Relaxed surfaces of Y2SnTe (I41/amd)

Miller indices refer to the conventional cell with roughly a = 6.2 Å, c = 12.4 Å. A slab's termination, or an adsorbate's site, needn't be the most stable one. Unless it was free, the lattice is the bulk crystal's, which may come from another functional.

A (100) slab (8 Sn, 8 Te and 16 Y atoms), relaxed in r2SCAN+rVV10:
32
Lattice="6.1781 0 0 0 12.4251 0 0 0 24.5671" pbc="T T F"
Sn 4.634 1.549 7.538
Te 1.545 4.689 7.476
Te 4.634 7.736 7.476
Sn 1.545 10.876 7.538
Y 1.545 1.512 7.733
Y 4.634 10.913 7.733
Y 4.634 4.571 7.848
Y 1.545 7.854 7.848
Y 4.634 1.617 10.673
Y 1.545 4.717 10.684
Y 4.634 7.708 10.684
Y 1.545 10.808 10.673
Te 1.545 1.556 10.777
Sn 4.634 4.667 10.811
Sn 1.545 7.758 10.811
Te 4.634 10.869 10.777
Sn 4.634 1.546 13.756
Te 1.545 4.657 13.79
Te 4.634 7.768 13.79
Sn 1.545 10.879 13.756
Y 1.545 1.495 13.884
Y 4.634 4.595 13.894
Y 1.545 7.83 13.894
Y 4.634 10.93 13.884
Y 4.634 1.641 16.719
Y 1.545 10.784 16.719
Y 1.545 4.7 16.835
Y 4.634 7.725 16.835
Sn 4.634 4.663 17.029
Sn 1.545 7.762 17.029
Te 1.545 1.524 17.092
Te 4.634 10.901 17.092

A (001) slab (6 Sn, 6 Te and 12 Y atoms), relaxed in r2SCAN+rVV10:
24
Lattice="6.1781 0 0 0 6.1781 0 0 0 30.9589" pbc="T T F"
Te 3.089 1.545 7.603
Sn 0 4.634 7.579
Y 0 1.545 7.812
Y 3.089 4.634 7.868
Y 0 4.634 10.713
Te 0 1.545 10.851
Y 3.089 1.545 10.854
Sn 3.089 4.634 10.854
Sn 3.089 1.545 13.901
Te 0 4.634 13.901
Y 3.089 4.634 13.88
Y 0 1.545 14.022
Y 3.089 1.545 16.937
Sn 0 1.545 17.058
Y 0 4.634 17.079
Te 3.089 4.634 17.058
Y 0 1.545 20.104
Te 3.089 1.545 20.108
Sn 0 4.634 20.105
Y 3.089 4.634 20.246
Y 3.089 1.545 23.147
Y 0 4.634 23.09
Te 0 1.545 23.356
Sn 3.089 4.634 23.38

A (301) slab (12 Sn, 12 Te and 24 Y atoms), relaxed in r2SCAN+rVV10:
48
Lattice="6.1781 0 0 -3.089 18.8919 0 0 0 26.982" pbc="T T F"
Te 1.545 7.822 7.42
Y 4.634 8.009 7.823
Sn -1.545 10.923 8.034
Y 1.545 10.845 8.221
Sn 1.545 13.886 8.553
Y -1.545 13.846 8.751
Te -1.545 16.961 9.035
Y 1.545 16.775 9.392
Te 4.634 1.02 9.555
Y 1.545 1.048 9.958
Sn 1.545 4.036 10.148
Y 4.634 4.032 10.349
Y 1.545 7.062 10.475
Sn 4.634 7.086 10.643
Y -1.545 10.163 11.078
Te 1.545 10.208 11.198
Y 1.545 13.372 11.639
Te -1.545 13.29 11.739
Y -1.545 16.418 12.208
Sn 1.545 16.345 12.322
Y 4.634 0.462 12.733
Sn 1.545 0.498 12.871
Y 1.545 3.524 13.232
Te 4.634 3.57 13.355
Te 1.545 6.668 13.627
Y 4.634 6.714 13.75
Sn -1.545 9.74 14.111
Y 1.545 9.775 14.249
Sn 1.545 12.784 14.66
Y -1.545 12.712 14.774
Te -1.545 15.839 15.243
Y 1.545 15.758 15.343
Te 4.634 0.029 15.784
Y 1.545 0.075 15.904
Sn 1.545 3.151 16.339
Y 4.634 3.175 16.507
Y 1.545 6.206 16.633
Sn 4.634 6.202 16.834
Y 4.634 9.189 17.024
Te 1.545 9.217 17.427
Y 1.545 12.354 17.59
Te -1.545 12.169 17.947
Y -1.545 15.284 18.231
Sn 1.545 15.243 18.428
Y 1.545 18.285 18.761
Sn -1.545 18.207 18.948
Y 1.545 2.228 19.159
Te 4.634 2.415 19.562

A (101) slab (6 Sn, 6 Te and 12 Y atoms), relaxed in r2SCAN+rVV10:
24
Lattice="6.1781 0 0 -3.089 6.9382 0 0 0 30.5129" pbc="T T F"
Te 4.634 0.132 7.485
Y 1.545 0.164 7.924
Sn 1.545 2.862 8.989
Y 4.634 2.743 9.141
Y 1.545 5.566 10.284
Sn -1.545 5.529 10.417
Y 1.545 1.369 11.757
Te 4.634 1.412 11.846
Te 1.545 4.225 13.134
Y -1.545 4.255 13.238
Sn 1.545 0.058 14.55
Y 4.634 0.077 14.621
Y 1.545 2.797 15.892
Sn 4.634 2.815 15.963
Y -1.545 5.557 17.275
Te 1.545 5.587 17.379
Te 1.545 1.462 18.667
Y 4.634 1.505 18.756
Sn -1.545 4.283 20.096
Y 1.545 4.246 20.229
Y 1.545 0.131 21.372
Sn 4.634 0.011 21.524
Y 4.634 2.71 22.589
Te 1.545 2.742 23.027

A (102) slab (10 Sn, 10 Te and 20 Y atoms), relaxed in r2SCAN+rVV10:
40
Lattice="6.1781 0 0 0 17.5231 0 0 0 26.2518" pbc="T T F"
Te 4.634 12.203 7.516
Sn 4.634 7.556 7.564
Y 1.545 7.648 7.879
Y 1.545 12.092 7.937
Y 4.634 9.851 9.635
Te 1.545 1.237 9.686
Sn 1.545 14.328 9.781
Te 1.545 5.501 9.898
Y 4.634 5.712 9.941
Sn 1.545 9.871 9.876
Y 4.634 14.144 9.92
Y 4.634 1.153 10.123
Y 1.545 16.493 11.841
Y 1.545 3.338 12.011
Sn 4.634 3.427 11.994
Y 1.545 12.107 11.97
Sn 4.634 16.42 11.998
Y 1.545 7.779 12.143
Te 4.634 7.828 12.077
Te 4.634 12.023 12.071
Y 4.634 1.129 14.109
Te 1.545 1.079 14.175
Y 4.634 5.57 14.24
Te 1.545 14.408 14.181
Sn 1.545 5.48 14.258
Sn 1.545 10.011 14.254
Y 4.634 14.324 14.282
Y 4.634 9.938 14.41
Y 1.545 7.755 16.129
Y 1.545 3.196 16.311
Y 1.545 12.287 16.331
Te 4.634 3.407 16.354
Sn 4.634 16.56 16.376
Sn 4.634 12.103 16.471
Te 4.634 7.671 16.566
Y 1.545 16.58 16.617
Y 4.634 14.339 18.315
Y 4.634 1.26 18.373
Sn 1.545 1.352 18.688
Te 1.545 14.228 18.736

A (105) slab (10 Sn, 10 Te and 20 Y atoms), relaxed in r2SCAN+rVV10:
40
Lattice="6.1781 0 0 -3.089 16.6479 0 0 0 26.2512" pbc="T T F"
Te 1.545 2.82 7.524
Y 4.634 2.667 7.902
Sn -1.545 9.675 8.083
Y 1.545 9.662 8.402
Sn 1.545 16.521 8.702
Y 1.545 0.065 8.936
Te 1.545 6.861 9.327
Y 4.634 7.039 9.544
Te -1.545 13.845 9.902
Y 1.545 13.873 10.18
Y 1.545 4.058 10.47
Sn 4.634 4.096 10.489
Y -1.545 10.925 10.896
Sn 1.545 10.959 11.098
Y 4.634 1.129 11.569
Te 1.545 1.209 11.763
Y 1.545 8.098 12.314
Te 4.634 8.144 12.367
Y -1.545 14.975 12.894
Sn 1.545 15.016 12.937
Sn 1.545 5.174 13.314
Y 4.634 5.215 13.357
Te -1.545 12.046 13.884
Y 1.545 12.092 13.937
Te 4.634 2.332 14.488
Y 1.545 2.413 14.682
Sn 1.545 9.23 15.153
Y -1.545 9.264 15.355
Sn -1.545 16.094 15.762
Y 1.545 16.131 15.781
Y 1.545 6.317 16.072
Te 4.634 6.344 16.349
Y -1.545 13.151 16.708
Te 1.545 13.328 16.925
Y 4.634 3.477 17.315
Sn 1.545 3.669 17.549
Y 1.545 10.528 17.849
Sn -1.545 10.514 18.168
Y 1.545 0.875 18.349
Te 4.634 0.722 18.727

A (103) slab (6 Sn, 6 Te and 12 Y atoms), relaxed in r2SCAN+rVV10:
24
Lattice="6.1781 0 0 -3.089 11.1569 0 0 0 24.7605" pbc="T T F"
Sn -1.545 5.874 7.505
Y 1.545 5.912 7.833
Te -1.545 10.44 8.384
Y 1.545 10.287 8.788
Te 1.545 3.436 9.423
Y 4.634 3.657 9.542
Y -1.545 7.735 9.965
Sn 1.545 7.728 10.221
Y 1.545 0.899 11.072
Sn 4.634 0.993 11.072
Y 1.545 5.229 12.055
Te 4.634 5.336 12.053
Te -1.545 9.395 12.708
Y 1.545 9.502 12.705
Sn 1.545 2.581 13.689
Y 4.634 2.675 13.689
Sn 1.545 7.003 14.54
Y -1.545 6.996 14.796
Y -1.545 11.074 15.219
Te 4.634 0.138 15.337
Y 1.545 4.444 15.972
Te 4.634 4.291 16.377
Y 1.545 8.819 16.928
Sn -1.545 8.857 17.256

A (314) slab (14 Sn, 14 Te and 28 Y atoms), relaxed in r2SCAN+rVV10:
56
Lattice="7.5948 0 0 -2.5691 18.8794 0 0 0 29.2893" pbc="T T F"
Y 4.276 1.982 8.018
Te 0.549 18.209 8.329
Y 0.502 4.103 8.857
Sn 6.907 1.458 9.111
Y -0.6 15.723 9.629
Sn 3.145 3.754 9.995
Te 5.759 12.983 9.97
Y 3 17.788 10.239
Y 1.801 0.938 10.84
Te -0.616 5.802 10.882
Sn 1.916 15.041 10.899
Y 4.575 10.475 11.272
Te 3.275 7.8 11.637
Y 5.623 3.096 11.695
Sn -2.015 17.186 11.762
Y 0.562 12.485 11.908
Y 4.395 14.412 12.477
Te 4.382 0.368 12.6
Y 1.957 5.166 12.555
Sn -0.532 9.753 12.59
Te 0.627 2.384 13.325
Y 0.554 16.492 13.331
Y 5.746 7.077 13.394
Sn 3.117 11.813 13.465
Y 1.941 9.035 14.148
Sn 4.429 4.387 14.206
Te -0.667 13.837 14.32
Y 4.433 18.574 14.275
Y 5.674 11.082 15.015
Te 3.179 15.82 14.97
Y 3.141 1.742 15.141
Sn 0.653 6.391 15.083
Sn -0.604 17.844 15.825
Y 6.931 3.701 15.895
Te 4.455 8.394 15.964
Y 1.959 13.165 15.959
Sn 5.614 1.025 16.699
Y 3.124 5.612 16.735
Te 0.699 10.41 16.689
Y -1.883 15.245 16.812
Y 1.95 17.172 17.381
Sn 4.528 12.471 17.527
Y -0.541 7.681 17.594
Te 1.807 2.977 17.653
Y 0.507 0.303 18.017
Te 5.698 4.975 18.407
Y 3.281 9.839 18.449
Sn 0.597 14.616 18.39
Y -0.488 11.869 19.05
Sn 1.937 7.024 19.294
Te 4.348 16.674 19.319
Y 3.113 13.934 19.66
Sn 5.77 9.32 20.178
Y 4.58 6.675 20.432
Te 1.964 11.448 20.96
Y 0.805 8.795 21.271
